Relaxed surfaces of Pt4Cu3Sb (I4/mmm)

Miller indices refer to the conventional cell with roughly a = 4.0 Å, c = 14.4 Å. A slab's termination, or an adsorbate's site, needn't be the most stable one. Unless it was free, the lattice is the bulk crystal's, which may come from another functional.

A (001) slab (12 Cu, 16 Pt and 4 Sb atoms), relaxed in r2SCAN:
32
Lattice="5.6843 0 0 0 5.6843 0 0 0 28.638" pbc="T T F"
Sb 2.842 0 7.377
Cu 0 0 7.551
Pt 1.408 1.498 9.034
Pt 4.276 1.498 9.034
Pt 1.408 4.187 9.034
Pt 4.276 4.187 9.034
Cu 0 0 10.677
Cu 2.842 0 10.722
Cu 2.842 2.842 10.736
Cu 0 2.842 10.778
Pt 1.421 1.41 12.467
Pt 4.263 1.41 12.467
Pt 1.421 4.274 12.467
Pt 4.263 4.274 12.467
Sb 0 0 14.33
Cu 2.842 0 14.318
Cu 0 2.842 14.32
Sb 2.842 2.842 14.308
Pt 1.421 1.432 16.171
Pt 4.263 1.432 16.171
Pt 1.421 4.252 16.171
Pt 4.263 4.252 16.171
Cu 0 0 17.902
Cu 2.842 0 17.86
Cu 0 2.842 17.916
Cu 2.842 2.842 17.961
Pt 1.434 1.345 19.604
Pt 4.25 1.345 19.604
Pt 1.434 4.34 19.604
Pt 4.25 4.34 19.604
Cu 2.842 2.842 21.087
Sb 0 2.842 21.261

A (001) slab with H2O added as an adsorbate (24 Cu, 2 H, 1 O, 32 Pt and 8 Sb atoms), relaxed in r2SCAN with the first 36 atoms held:
67
Lattice="5.6843 5.6843 0 -5.6843 5.6843 0 0 0 28.638" pbc="T T F"
Sb -2.842 5.684 6.127
Sb 2.842 5.684 6.127
Cu 0 0 6.301
Cu 0 5.684 6.301
Pt -1.408 1.498 7.784
Pt 1.408 1.498 7.784
Pt -1.408 4.187 7.784
Pt 1.408 4.187 7.784
Pt -1.408 7.182 7.784
Pt 1.408 7.182 7.784
Pt -1.408 9.871 7.784
Pt 1.408 9.871 7.784
Cu 0 0 9.427
Cu 0 5.684 9.427
Cu -2.842 2.842 9.486
Cu 0 2.842 9.528
Cu 2.842 2.842 9.486
Cu -2.842 5.684 9.472
Cu 2.842 5.684 9.472
Cu 0 8.526 9.528
Pt -4.263 4.274 11.217
Pt -1.421 4.274 11.217
Pt 1.421 4.274 11.217
Pt 4.263 4.274 11.217
Pt -4.263 7.095 11.217
Pt -1.421 7.095 11.217
Pt 1.421 7.095 11.217
Pt 4.263 7.095 11.217
Sb 0 0 13.08
Sb -2.842 2.842 13.058
Cu 0 2.842 13.07
Sb 2.842 2.842 13.058
Cu -2.842 5.684 13.068
Sb 0 5.684 13.08
Cu 2.842 5.684 13.068
Cu 0 8.526 13.07
Pt -1.425 1.43 14.919
Pt 1.419 1.435 14.91
Pt -1.425 4.255 14.931
Pt 1.414 4.252 14.926
Pt -1.419 7.12 14.911
Pt 1.424 7.115 14.919
Pt -1.414 9.937 14.926
Pt 1.425 9.939 14.93
Cu -2.843 5.718 16.613
Cu 2.839 5.675 16.605
Cu 0.018 0.025 16.655
Cu -0.017 2.82 16.665
Cu -0.015 5.711 16.656
Cu -2.842 8.515 16.694
Cu 0.018 8.504 16.668
Cu 2.84 8.517 16.722
Pt 1.413 4.307 18.313
Pt 4.272 4.31 18.31
Pt -4.242 4.366 18.346
Pt -1.443 4.365 18.343
Pt 1.442 6.994 18.373
Pt 4.245 6.999 18.361
Pt -4.234 7.067 18.388
Pt -1.451 7.065 18.388
Cu -2.84 2.849 19.814
Cu 2.848 2.901 19.947
Sb -0.049 2.841 20.004
Sb 0.047 8.524 20.003
H 2.363 5.097 20.851
O 2.765 4.434 21.442
H 3.667 4.758 21.567

A (001) slab with NH3 added as an adsorbate (24 Cu, 3 H, 1 N, 32 Pt and 8 Sb atoms), relaxed in r2SCAN with the first 36 atoms held:
68
Lattice="5.6843 5.6843 0 -5.6843 5.6843 0 0 0 28.638" pbc="T T F"
Sb -2.842 5.684 6.127
Sb 2.842 5.684 6.127
Cu 0 0 6.301
Cu 0 5.684 6.301
Pt -1.408 1.498 7.784
Pt 1.408 1.498 7.784
Pt -1.408 4.187 7.784
Pt 1.408 4.187 7.784
Pt -1.408 7.182 7.784
Pt 1.408 7.182 7.784
Pt -1.408 9.871 7.784
Pt 1.408 9.871 7.784
Cu 0 0 9.427
Cu 0 5.684 9.427
Cu -2.842 2.842 9.486
Cu 0 2.842 9.528
Cu 2.842 2.842 9.486
Cu -2.842 5.684 9.472
Cu 2.842 5.684 9.472
Cu 0 8.526 9.528
Pt -4.263 4.274 11.217
Pt -1.421 4.274 11.217
Pt 1.421 4.274 11.217
Pt 4.263 4.274 11.217
Pt -4.263 7.095 11.217
Pt -1.421 7.095 11.217
Pt 1.421 7.095 11.217
Pt 4.263 7.095 11.217
Sb 0 0 13.08
Sb -2.842 2.842 13.058
Cu 0 2.842 13.07
Sb 2.842 2.842 13.058
Cu -2.842 5.684 13.068
Sb 0 5.684 13.08
Cu 2.842 5.684 13.068
Cu 0 8.526 13.07
Pt -1.424 1.431 14.923
Pt 1.418 1.436 14.912
Pt -1.425 4.256 14.93
Pt 1.414 4.252 14.92
Pt -1.418 7.12 14.912
Pt 1.424 7.115 14.923
Pt -1.414 9.936 14.92
Pt 1.425 9.941 14.93
Cu -2.842 5.722 16.613
Cu 2.842 5.662 16.604
Cu 0.013 0.019 16.656
Cu -0.015 2.827 16.668
Cu -0.013 5.704 16.656
Cu -2.842 8.52 16.692
Cu 0.015 8.512 16.668
Cu 2.842 8.522 16.723
Pt 1.42 4.302 18.326
Pt 4.264 4.302 18.326
Pt -4.242 4.374 18.346
Pt -1.442 4.374 18.345
Pt 1.442 6.991 18.356
Pt 4.243 6.991 18.356
Pt -4.231 7.075 18.386
Pt -1.454 7.074 18.387
Cu -2.842 2.846 19.799
Sb -0.062 2.835 19.997
Cu 2.842 2.877 20.003
Sb 0.063 8.52 19.996
H 2.842 5.017 21.188
N 2.841 4.101 21.635
H 2.018 4.047 22.224
H 3.663 4.047 22.226
